Relaxed structures: Fm-3m SrS(100) on R-3m Ba3As2O8(0001)

5 cells of SrS(100) on 3 of Ba3As2O8(0001), with [001] along [1-210]; the film is strained by −0.8% and −4.5% in the plane and +1.0% along its normal. The learned potential PET-MAD placed the film on the substrate, for up to three pairs of terminations. DFT then relaxed up to 6 Å on each side of the interface, with the rest of the substrate held and the rest of the film rigid, and the same atoms of each slab alone.

The strained slab of Fm-3m SrS(100) alone (30 S and 30 Sr atoms), relaxed in r2SCAN+rVV10:
60
Lattice="5.7519 0 0 -2.8759 14.9438 0 0 0 28.8" pbc="T T F"
S 1.626 1.527 6.818
S 4.502 4.515 6.818
S 1.626 7.504 6.818
S -1.25 10.493 6.818
S 1.626 13.482 6.818
Sr 4.502 1.526 6.863
Sr 1.626 4.514 6.863
Sr -1.25 7.503 6.863
Sr 1.626 10.492 6.863
Sr -1.25 13.481 6.863
Sr 1.624 1.526 9.832
Sr 4.5 4.515 9.832
Sr 1.624 7.504 9.832
Sr -1.252 10.492 9.832
Sr 1.624 13.481 9.832
S 4.499 1.527 9.851
S 1.623 4.516 9.851
S -1.252 7.505 9.851
S 1.623 10.493 9.851
S -1.252 13.482 9.851
S 1.623 1.525 12.877
Sr 4.499 1.525 12.877
Sr 1.623 4.514 12.877
S 4.499 4.514 12.877
Sr -1.253 7.503 12.877
S 1.623 7.503 12.877
S -1.253 10.491 12.877
Sr 1.623 10.491 12.877
Sr -1.253 13.48 12.877
S 1.623 13.48 12.877
Sr 1.623 1.525 15.921
S 4.499 1.525 15.921
S 1.623 4.514 15.921
Sr 4.499 4.514 15.921
S -1.253 7.503 15.921
Sr 1.623 7.503 15.921
Sr -1.253 10.491 15.921
S 1.623 10.491 15.921
S -1.253 13.48 15.921
Sr 1.623 13.48 15.921
S 1.628 1.528 18.948
S 4.504 4.517 18.948
S 1.628 7.506 18.948
S -1.248 10.495 18.948
S 1.628 13.483 18.948
Sr 4.502 1.528 18.967
Sr 1.626 4.517 18.967
Sr -1.25 7.506 18.967
Sr 1.626 10.495 18.967
Sr -1.25 13.483 18.967
Sr 1.627 1.526 21.938
Sr 4.503 4.515 21.938
Sr 1.628 7.504 21.938
Sr -1.248 10.493 21.938
Sr 1.628 13.481 21.938
S 4.504 1.528 21.982
S 1.628 4.516 21.982
S -1.248 7.505 21.982
S 1.628 10.494 21.982
S -1.248 13.483 21.982
